Relaxed structures: Pm-3m BaMoO3(100) on Fm-3m Ag(100)

1 cell of BaMoO3(100) on 2 of Ag(100), with [001] along [001]; the film is strained by +1.3% and +1.3% in the plane and −0.7% along its normal. The learned potential PET-MAD placed the film on the substrate, for up to three pairs of terminations. DFT then relaxed up to 6 Å on each side of the interface, with the rest of the substrate held and the rest of the film rigid, and the same atoms of each slab alone.

The interface (12 Ag, 3 Ba, 3 Mo and 9 O atoms), relaxed in r2SCAN+rVV10:
27
Lattice="2.8869 2.8869 0 -2.8869 2.8869 0 0 0 35.84" pbc="T T F"
Ag 1.441 1.445 6.714
Ag 1.441 4.332 6.714
Ag -0.002 2.887 8.722
Ag 2.885 2.887 8.722
Ag -1.443 1.445 10.768
Ag 1.444 1.445 10.768
Ag -2.886 2.887 12.796
Ag 0.001 2.886 12.796
Ag -1.442 4.328 14.798
Ag 1.444 4.328 14.847
Ag 0.001 2.883 16.822
Ag 0.001 5.77 16.822
O 0.002 2.868 19.242
Mo 1.446 4.313 19.211
O 0.002 5.755 19.242
Ba -1.441 4.311 21.094
O 1.446 4.31 21.238
O 0.002 2.866 23.207
Mo 1.446 4.309 23.2
O 0.002 5.753 23.207
Ba -1.443 4.308 25.16
O 1.447 4.31 25.177
O 0.002 2.865 27.21
Mo 1.445 4.309 27.194
O 0.003 5.752 27.209
Ba -1.44 4.31 29.073
O 1.446 4.305 29.18

The strained slab of Pm-3m BaMoO3(100) alone (3 Ba, 3 Mo and 9 O atoms), relaxed in r2SCAN+rVV10:
15
Lattice="2.8869 2.8869 0 -2.8869 2.8869 0 0 0 23.04" pbc="T T F"
O 0.003 2.861 6.544
O 0.003 5.748 6.544
Mo 1.447 4.305 6.605
Ba -1.44 4.305 8.418
O 1.447 4.304 8.557
O 0.003 2.861 10.539
Mo 1.446 4.304 10.545
O 0.003 5.748 10.539
Ba -1.443 4.303 12.492
O 1.448 4.305 12.509
O 0.003 2.86 14.542
Mo 1.446 4.304 14.526
O 0.004 5.747 14.541
Ba -1.439 4.305 16.406
O 1.446 4.3 16.513

The interface (12 Ag, 3 Ba, 3 Mo and 9 O atoms), relaxed in r2SCAN+rVV10:
27
Lattice="2.8869 2.8869 0 -2.8869 2.8869 0 0 0 38.4" pbc="T T F"
Ag 1.441 1.445 7.525
Ag 1.441 4.332 7.525
Ag -0.002 2.887 9.533
Ag 2.885 2.887 9.533
Ag -1.443 1.445 11.578
Ag 1.444 1.445 11.578
Ag -2.885 2.888 13.601
Ag 0.002 2.888 13.601
Ag -1.441 1.444 15.62
Ag -1.441 4.331 15.627
Ag -2.883 2.887 17.648
Ag 0.004 2.887 17.648
Ba -1.414 4.308 20.756
O -1.413 1.419 20.944
Mo -1.413 1.419 22.855
O -2.856 2.863 22.881
O 0.03 2.862 22.881
O -1.413 1.419 24.919
Ba -1.413 4.306 24.87
Mo -1.413 1.419 26.879
O -2.856 2.863 26.885
O 0.031 2.863 26.886
O -1.412 1.417 28.882
Ba -1.415 4.306 28.964
Mo -1.412 1.42 30.801
O -2.857 2.863 30.886
O 0.028 2.861 30.886

The strained slab of Pm-3m BaMoO3(100) alone (3 Ba, 3 Mo and 9 O atoms), relaxed in r2SCAN+rVV10:
15
Lattice="2.8869 2.8869 0 -2.8869 2.8869 0 0 0 23.04" pbc="T T F"
O -1.412 1.418 6.483
Ba -1.412 4.306 6.599
Mo -1.412 1.419 8.495
O -2.855 2.862 8.499
O 0.031 2.862 8.498
O -1.412 1.419 10.55
Ba -1.412 4.306 10.542
Mo -1.412 1.419 12.505
O -2.855 2.863 12.511
O 0.031 2.863 12.512
O -1.411 1.417 14.508
Ba -1.415 4.306 14.59
Mo -1.411 1.42 16.427
O -2.856 2.863 16.512
O 0.029 2.861 16.512
